Relaxed structures from a DFT study of CHNH2 adsorbed on Ni/Si-terminated NiSi(111)

They can include metastable forms and reference structures, such as a clean host or a free molecule. Learned potentials proposed many of the starting structures, and made any amorphous part.

A slab (CH3NNi42Si48), relaxed in rev-vdW-DF2 with the first 51 atoms held:
95
Lattice="12.2077 0 0 -3.6401 9.4845 0 0 0 22.5" pbc="T T F"
Si 10.925 0.632 6
Si 5.643 3.794 6
Si 0.36 6.955 6
Ni 10.224 2.833 6.214
Ni 4.942 5.995 6.214
Ni -0.341 9.156 6.214
Si 5.426 0.475 6.349
Si 0.144 3.637 6.349
Si 7.069 6.798 6.349
Si 1.746 1.488 6.425
Si 8.671 4.65 6.425
Si 3.389 7.811 6.425
Ni 3.874 2.291 6.56
Ni -1.409 5.453 6.56
Ni 5.516 8.614 6.56
Si 8.455 1.331 6.774
Si 3.172 4.492 6.774
Si -2.11 7.654 6.774
Ni 6.365 2.25 7.511
Ni 1.083 5.412 7.511
Ni 8.008 8.573 7.511
Ni -0.119 1.743 7.78
Ni 6.806 4.905 7.78
Ni 1.523 8.066 7.78
Si 9.998 2.662 8.517
Si 4.716 5.824 8.517
Si -0.567 8.985 8.517
Ni 2.372 1.702 8.731
Ni 9.297 4.863 8.731
Ni 4.015 8.025 8.731
Si 6.102 0.357 8.942
Si 4.499 2.505 8.866
Si 0.82 3.518 8.942
Si -0.783 5.667 8.866
Si 7.745 6.68 8.942
Si 6.142 8.828 8.866
Ni 8.229 1.16 9.077
Ni 2.947 4.321 9.077
Ni -2.336 7.483 9.077
Si 0.603 0.2 9.291
Si 7.528 3.361 9.291
Si 2.246 6.522 9.291
Ni 10.721 1.119 10.028
Ni 5.438 4.28 10.028
Ni 0.156 7.441 10.028
Ni 4.236 0.612 10.297
Ni -1.046 3.773 10.297
Ni 5.879 6.934 10.297
Si 2.147 1.531 11.033
Si 9.072 4.692 11.033
Si 3.789 7.854 11.033
Ni 6.72 0.54 11.236
Ni 1.433 3.712 11.223
Ni 8.372 6.906 11.253
Si 8.853 1.33 11.417
Si 3.56 4.465 11.42
Si -1.695 7.673 11.418
Si 5.16 2.353 11.508
Si -0.106 5.523 11.48
Si 6.812 8.704 11.48
Ni 0.374 0.004 11.595
Ni 7.306 3.163 11.591
Ni 2.033 6.319 11.578
Si 6.667 5.385 11.705
Si -0.304 2.228 11.795
Si 1.297 8.552 11.791
Ni 9.788 3.113 12.529
Ni 4.492 6.247 12.464
Ni -0.817 9.471 12.558
Ni -1.976 5.767 12.847
Ni 3.294 2.657 12.932
Ni 4.915 8.902 12.858
Si 6.523 0.236 13.634
Ni 5.741 2.48 13.747
Si 1.274 3.466 13.651
Ni 0.452 5.694 13.708
Si 8.214 6.555 13.669
Ni 6.558 4.911 13.844
Ni 7.327 8.759 13.753
Si 2.551 6.546 13.916
Si 0.902 0.004 13.956
Si 9.527 1.19 14.017
Ni -0.492 1.834 13.98
Si 7.897 3.063 13.954
Si 4.363 4.387 14.044
Ni 1.069 8.235 13.99
Si 5.79 7.105 14.113
Si -1.099 7.555 14.051
Si -1.069 4.056 14.225
Si 4.164 0.935 14.267
C 3.613 5.707 15.296
N 4.713 6.658 15.731
H 3.043 5.358 16.171
H 4.303 7.508 16.15
H 5.325 6.216 16.432

A slab (CH3NNi42Si48), relaxed in rev-vdW-DF2 with the first 51 atoms held:
95
Lattice="12.2077 0 0 -3.6401 9.4845 0 0 0 22.5" pbc="T T F"
Si 10.925 0.632 6
Si 5.643 3.794 6
Si 0.36 6.955 6
Ni 10.224 2.833 6.214
Ni 4.942 5.995 6.214
Ni -0.341 9.156 6.214
Si 5.426 0.475 6.349
Si 0.144 3.637 6.349
Si 7.069 6.798 6.349
Si 1.746 1.488 6.425
Si 8.671 4.65 6.425
Si 3.389 7.811 6.425
Ni 3.874 2.291 6.56
Ni -1.409 5.453 6.56
Ni 5.516 8.614 6.56
Si 8.455 1.331 6.774
Si 3.172 4.492 6.774
Si -2.11 7.654 6.774
Ni 6.365 2.25 7.511
Ni 1.083 5.412 7.511
Ni 8.008 8.573 7.511
Ni -0.119 1.743 7.78
Ni 6.806 4.905 7.78
Ni 1.523 8.066 7.78
Si 9.998 2.662 8.517
Si 4.716 5.824 8.517
Si -0.567 8.985 8.517
Ni 2.372 1.702 8.731
Ni 9.297 4.863 8.731
Ni 4.015 8.025 8.731
Si 6.102 0.357 8.942
Si 4.499 2.505 8.866
Si 0.82 3.518 8.942
Si -0.783 5.667 8.866
Si 7.745 6.68 8.942
Si 6.142 8.828 8.866
Ni 8.229 1.16 9.077
Ni 2.947 4.321 9.077
Ni -2.336 7.483 9.077
Si 0.603 0.2 9.291
Si 7.528 3.361 9.291
Si 2.246 6.522 9.291
Ni 10.721 1.119 10.028
Ni 5.438 4.28 10.028
Ni 0.156 7.441 10.028
Ni 4.236 0.612 10.297
Ni -1.046 3.773 10.297
Ni 5.879 6.934 10.297
Si 2.147 1.531 11.033
Si 9.072 4.692 11.033
Si 3.789 7.854 11.033
Ni 6.725 0.548 11.231
Ni 8.379 6.887 11.205
Ni 1.417 3.728 11.277
Si 8.865 1.339 11.417
Si 3.572 4.503 11.429
Si -0.123 5.545 11.427
Si -1.703 7.681 11.399
Si 5.177 2.364 11.471
Si 6.817 8.687 11.498
Ni 0.382 0.003 11.577
Ni 7.317 3.169 11.577
Ni 2.037 6.326 11.579
Si -0.33 2.206 11.793
Si 6.627 5.397 11.773
Si 1.313 8.55 11.794
Ni 9.778 3.136 12.542
Ni -0.805 9.459 12.546
Ni 4.47 6.294 12.588
Ni 3.278 2.608 12.834
Ni -2.013 5.799 12.812
Ni 4.927 8.94 12.856
Si 6.533 0.254 13.638
Ni 0.411 5.726 13.604
Si 8.198 6.645 13.608
Ni 5.748 2.493 13.701
Ni 7.356 8.864 13.733
Si 0.925 0.082 13.946
Si 1.315 3.397 13.857
Si 9.501 1.247 14.03
Ni -0.494 1.882 14.007
Si 7.875 3.171 13.955
Si 4.351 4.317 13.954
Ni 6.496 5.021 13.955
Si 2.53 6.441 13.98
Si -1.105 7.57 14.024
Ni 1.09 8.214 13.992
Si 4.172 0.94 14.25
Si -1.052 4.102 14.163
Si 5.847 7.225 14.25
C 3.126 5.044 15.231
N 2.072 4.054 15.608
H 3.643 5.458 16.111
H 2.475 3.278 16.157
H 1.311 4.484 16.157
